Relaxed structures: Cmcm Ta3N5(001) on R3m InSe(0001)

4 cells of Ta3N5(001) on 6 of InSe(0001), with [100] along [1-210]; the film is strained by +3.8% and +2.0% in the plane and −1.9% along its normal. The learned potential PET-MAD placed the film on the substrate, for up to three pairs of terminations. DFT then relaxed up to 6 Å on each side of the interface, with the rest of the substrate held and the rest of the film rigid, and the same atoms of each slab alone.

The interface (36 In, 100 N, 36 Se and 60 Ta atoms), relaxed in r2SCAN+rVV10:
232
Lattice="4.022 0 0 0 20.8989 0 0 0 64" pbc="T T F"
Se 0.005 0.006 7.721
Se 2.016 3.489 7.721
Se 0.005 6.972 7.721
Se 2.016 10.455 7.721
Se 0.005 13.938 7.721
Se 2.016 17.422 7.721
In 0.005 2.328 8.994
In 2.016 5.812 8.994
In 0.005 9.295 8.994
In 2.016 12.778 8.994
In 0.005 16.261 8.994
In 2.016 19.744 8.994
In 0 2.322 11.79
In 2.011 5.805 11.79
In 0 9.288 11.79
In 2.011 12.772 11.79
In 0 16.255 11.79
In 2.011 19.738 11.79
Se 0 0 13.06
Se 2.011 3.483 13.06
Se 0 6.966 13.06
Se 2.011 10.45 13.06
Se 0 13.933 13.06
Se 2.011 17.416 13.06
Se 0 2.322 16.164
Se 2.011 5.805 16.164
Se 0 9.288 16.164
Se 2.011 12.772 16.164
Se 0 16.255 16.164
Se 2.011 19.738 16.164
In 2.011 1.161 17.434
In 0 4.644 17.434
In 2.011 8.127 17.434
In 0 11.611 17.434
In 2.011 15.094 17.434
In 0 18.577 17.434
In 2.011 1.161 20.222
In 0 4.644 20.222
In 2.011 8.127 20.222
In 0 11.611 20.222
In 2.011 15.094 20.222
In 0 18.577 20.222
Se 0 2.322 21.492
Se 2.011 5.805 21.492
Se 0 9.288 21.492
Se 2.011 12.772 21.492
Se 0 16.255 21.492
Se 2.011 19.738 21.492
Se 2.011 1.161 24.597
Se 0 4.644 24.597
Se 2.011 8.127 24.597
Se 0 11.611 24.597
Se 2.011 15.094 24.597
Se 0 18.577 24.597
In 4.017 0.007 25.868
In 2.024 3.48 25.86
In 0.021 6.962 25.864
In 2.016 10.457 25.868
In 4.009 13.93 25.86
In 1.99 17.412 25.864
In 2.201 3.42 28.64
In 3.838 13.869 28.639
In 3.941 0.108 28.654
In 0.351 6.994 28.652
In 2.097 10.557 28.654
In 1.666 17.443 28.652
Se 0.228 4.645 29.881
Se 2.394 8.193 29.874
Se 1.79 15.094 29.881
Se 3.646 18.642 29.875
Se 1.932 1.176 30.002
Se 0.084 11.626 30.002
N 2.958 3.256 32.462
N 0.902 8.488 32.514
N 3.084 13.706 32.462
N 1.117 18.938 32.514
Ta 0.97 3.812 32.592
Ta 2.934 8.998 32.619
Ta 1.05 14.261 32.592
Ta 3.107 19.448 32.619
N 3.096 0.35 32.977
N 0.984 5.585 33.015
N 2.945 10.799 32.977
N 1.036 16.035 33.015
Ta 2.999 1.972 34.134
Ta 3.042 12.421 34.134
N 0.974 2.663 34.232
Ta 0.939 7.206 34.178
N 1.046 13.112 34.232
Ta 1.081 17.655 34.178
N 2.952 7.882 34.263
N 3.09 18.331 34.263
N 2.993 0.47 35.593
N 0.972 5.69 35.599
N 3.05 10.919 35.593
N 1.05 16.14 35.6
N 3.003 3.207 36.005
N 0.983 8.439 36.019
N 3.038 13.657 36.005
N 1.037 18.888 36.019
Ta 0.991 3.802 36.193
Ta 3.012 9.04 36.198
Ta 1.028 14.251 36.193
Ta 3.029 19.49 36.198
Ta 3.023 1.379 37.388
Ta 1.012 6.603 37.388
Ta 3.023 11.828 37.388
Ta 1.012 17.053 37.388
N 1.01 1.976 37.518
N 3.021 7.201 37.518
N 1.01 12.425 37.518
N 3.021 17.65 37.518
N 1.008 4.731 37.978
N 3.019 9.956 37.978
N 1.008 15.181 37.978
N 3.019 20.406 37.978
N 3.021 2.518 39.295
Ta 1.012 3.119 39.297
N 1.01 7.743 39.295
Ta 3.023 8.343 39.297
N 3.021 12.967 39.295
Ta 1.012 13.568 39.297
N 1.01 18.192 39.295
Ta 3.023 18.793 39.297
N 1.01 4.732 40.611
N 3.021 9.957 40.611
N 1.01 15.182 40.611
N 3.021 20.406 40.611
N 1.01 1.974 41.069
N 3.021 7.199 41.069
N 1.01 12.424 41.069
N 3.021 17.648 41.069
Ta 3.022 1.376 41.193
Ta 1.011 6.601 41.193
Ta 3.022 11.826 41.193
Ta 1.011 17.05 41.193
Ta 1.007 3.838 42.437
Ta 3.018 9.063 42.437
Ta 1.007 14.288 42.437
Ta 3.018 19.513 42.437
N 3.02 3.242 42.554
N 1.009 8.467 42.554
N 3.02 13.691 42.554
N 1.009 18.916 42.554
N 3.024 0.487 43.016
N 1.013 5.711 43.016
N 3.024 10.936 43.016
N 1.013 16.161 43.016
Ta 3.016 2.099 44.329
N 1.009 2.699 44.331
Ta 1.005 7.323 44.329
N 3.02 7.924 44.331
Ta 3.016 12.548 44.329
N 1.009 13.149 44.331
Ta 1.005 17.773 44.329
N 3.02 18.374 44.331
N 3.019 0.484 45.648
N 1.008 5.709 45.648
N 3.019 10.934 45.648
N 1.008 16.159 45.648
N 3.021 3.24 46.113
N 1.01 8.464 46.113
N 3.021 13.689 46.113
N 1.01 18.914 46.113
Ta 1.007 3.84 46.236
Ta 3.018 9.065 46.236
Ta 1.007 14.29 46.236
Ta 3.018 19.515 46.236
Ta 3.023 1.379 47.466
Ta 1.012 6.603 47.466
Ta 3.023 11.828 47.466
Ta 1.012 17.053 47.466
N 1.01 1.976 47.596
N 3.021 7.201 47.596
N 1.01 12.425 47.596
N 3.021 17.65 47.596
N 1.008 4.731 48.056
N 3.019 9.956 48.056
N 1.008 15.181 48.056
N 3.019 20.406 48.056
N 3.021 2.518 49.373
Ta 1.012 3.119 49.375
N 1.01 7.743 49.373
Ta 3.023 8.343 49.375
N 3.021 12.967 49.373
Ta 1.012 13.568 49.375
N 1.01 18.192 49.373
Ta 3.023 18.793 49.375
N 1.01 4.732 50.689
N 3.021 9.957 50.689
N 1.01 15.182 50.689
N 3.021 20.406 50.689
N 1.01 1.974 51.147
N 3.021 7.199 51.147
N 1.01 12.424 51.147
N 3.021 17.648 51.147
Ta 3.022 1.376 51.271
Ta 1.011 6.601 51.271
Ta 3.022 11.826 51.271
Ta 1.011 17.05 51.271
Ta 1.014 3.831 52.491
Ta 3.025 9.056 52.491
Ta 1.014 14.281 52.491
Ta 3.025 19.506 52.491
N 3.019 3.205 52.672
N 1.008 8.43 52.672
N 3.019 13.655 52.672
N 1.008 18.88 52.672
N 3.03 0.469 53.062
N 1.019 5.694 53.062
N 3.03 10.918 53.062
N 1.019 16.143 53.062
N 1.008 2.635 54.431
N 3.019 7.859 54.431
N 1.008 13.084 54.431
N 3.019 18.309 54.431
Ta 3.019 1.963 54.548
Ta 1.008 7.188 54.548
Ta 3.019 12.413 54.548
Ta 1.008 17.638 54.548
N 3.016 0.303 55.616
N 1.005 5.528 55.616
N 3.016 10.752 55.616
N 1.005 15.977 55.616
Ta 1.008 3.757 56.05
Ta 3.019 8.982 56.05
Ta 1.008 14.207 56.05
Ta 3.019 19.431 56.05
N 3.018 3.229 56.268
N 1.007 8.454 56.268
N 3.018 13.678 56.268
N 1.007 18.903 56.268

The strained slab of Cmcm Ta3N5(001) alone (100 N and 60 Ta atoms), relaxed in r2SCAN+rVV10:
160
Lattice="4.022 0 0 0 20.8989 0 0 0 38.4" pbc="T T F"
N 3.021 3.221 7.302
N 1.01 8.445 7.301
N 3.021 13.671 7.302
N 1.01 18.895 7.301
Ta 1.01 3.745 7.479
Ta 3.021 8.97 7.479
Ta 1.01 14.195 7.479
Ta 3.021 19.419 7.479
N 3.021 0.307 7.879
N 1.01 5.532 7.878
N 3.021 10.757 7.879
N 1.01 15.982 7.878
Ta 3.021 1.928 9.006
Ta 1.01 7.153 9.006
Ta 3.021 12.377 9.006
Ta 1.01 17.602 9.006
N 1.01 2.635 9.101
N 3.021 7.86 9.101
N 1.01 13.085 9.101
N 3.021 18.31 9.101
N 3.024 0.457 10.469
N 1.012 5.682 10.469
N 3.023 10.907 10.469
N 1.012 16.132 10.469
N 3.021 3.2 10.87
N 1.01 8.424 10.87
N 3.021 13.649 10.87
N 1.01 18.874 10.87
Ta 1.01 3.795 11.066
Ta 3.021 9.02 11.066
Ta 1.01 14.244 11.066
Ta 3.021 19.469 11.066
Ta 3.023 1.37 12.256
Ta 1.012 6.595 12.256
Ta 3.023 11.819 12.256
Ta 1.012 17.044 12.256
N 1.011 1.967 12.385
N 3.022 7.192 12.385
N 1.011 12.416 12.385
N 3.022 17.641 12.385
N 1.008 4.723 12.846
N 3.019 9.947 12.846
N 1.008 15.172 12.846
N 3.019 20.397 12.846
N 3.022 2.509 14.162
Ta 1.012 3.11 14.165
N 1.01 7.734 14.162
Ta 3.023 8.334 14.165
N 3.022 12.958 14.162
Ta 1.012 13.559 14.165
N 1.01 18.183 14.162
Ta 3.023 18.784 14.165
N 1.01 4.723 15.478
N 3.021 9.948 15.478
N 1.01 15.173 15.478
N 3.021 20.398 15.478
N 1.011 1.965 15.937
N 3.022 7.19 15.937
N 1.011 12.415 15.937
N 3.022 17.639 15.937
Ta 3.022 1.367 16.06
Ta 1.012 6.592 16.06
Ta 3.022 11.817 16.06
Ta 1.012 17.042 16.06
Ta 1.007 3.83 17.305
Ta 3.018 9.054 17.305
Ta 1.007 14.279 17.305
Ta 3.018 19.504 17.305
N 3.02 3.233 17.422
N 1.01 8.458 17.422
N 3.02 13.682 17.422
N 1.01 18.907 17.422
N 3.024 0.478 17.884
N 1.013 5.702 17.884
N 3.024 10.927 17.884
N 1.013 16.152 17.884
Ta 3.016 2.09 19.197
N 1.009 2.691 19.198
Ta 1.005 7.314 19.197
N 3.02 7.915 19.198
Ta 3.016 12.539 19.197
N 1.009 13.14 19.198
Ta 1.005 17.764 19.197
N 3.02 18.365 19.198
N 3.019 0.475 20.515
N 1.008 5.7 20.515
N 3.019 10.925 20.515
N 1.008 16.15 20.515
N 3.021 3.231 20.98
N 1.01 8.456 20.98
N 3.021 13.68 20.98
N 1.01 18.905 20.98
Ta 1.007 3.832 21.104
Ta 3.018 9.056 21.104
Ta 1.007 14.281 21.104
Ta 3.018 19.506 21.104
Ta 3.023 1.37 22.334
Ta 1.012 6.595 22.334
Ta 3.023 11.819 22.334
Ta 1.012 17.044 22.334
N 1.011 1.967 22.463
N 3.022 7.192 22.463
N 1.011 12.416 22.463
N 3.022 17.641 22.463
N 1.008 4.723 22.924
N 3.019 9.947 22.924
N 1.008 15.172 22.924
N 3.019 20.397 22.924
N 3.022 2.509 24.24
Ta 1.012 3.11 24.243
N 1.01 7.734 24.24
Ta 3.023 8.334 24.243
N 3.022 12.958 24.24
Ta 1.012 13.559 24.243
N 1.01 18.183 24.24
Ta 3.023 18.784 24.243
N 1.01 4.723 25.556
N 3.021 9.948 25.556
N 1.01 15.173 25.556
N 3.021 20.398 25.556
N 1.011 1.965 26.015
N 3.022 7.19 26.015
N 1.011 12.415 26.015
N 3.022 17.639 26.015
Ta 3.022 1.367 26.138
Ta 1.012 6.592 26.138
Ta 3.022 11.817 26.138
Ta 1.012 17.042 26.138
Ta 1.014 3.822 27.359
Ta 3.025 9.047 27.359
Ta 1.014 14.272 27.359
Ta 3.025 19.497 27.359
N 3.019 3.196 27.54
N 1.008 8.421 27.54
N 3.019 13.646 27.54
N 1.008 18.871 27.54
N 3.03 0.46 27.929
N 1.019 5.685 27.929
N 3.03 10.909 27.929
N 1.019 16.134 27.929
N 1.009 2.626 29.299
N 3.02 7.85 29.299
N 1.009 13.075 29.299
N 3.02 18.3 29.299
Ta 3.02 1.955 29.415
Ta 1.009 7.179 29.415
Ta 3.02 12.404 29.415
Ta 1.009 17.629 29.415
N 3.016 0.294 30.483
N 1.005 5.519 30.483
N 3.016 10.743 30.483
N 1.005 15.968 30.483
Ta 1.008 3.748 30.917
Ta 3.019 8.973 30.917
Ta 1.008 14.198 30.917
Ta 3.019 19.423 30.917
N 3.018 3.22 31.135
N 1.007 8.445 31.135
N 3.018 13.669 31.135
N 1.007 18.894 31.135
